Relaxed crystal structures

PbGa2O5 (Cmcm), relaxed in r2SCAN:
{"group": "Cmcm", "cell": {"a": 3.731, "b": 10.112, "c": 10.578}, "sites": [["Ga", "8f", 0, 0.136, 0.0536], ["Pb", "4c", 0, 0.8155, 0.25], ["O", "4c", 0, 0.2149, 0.25], ["O", "8f", 0, 0.0432, 0.607], ["O", "8f", 0, 0.3069, 0.5653]]}
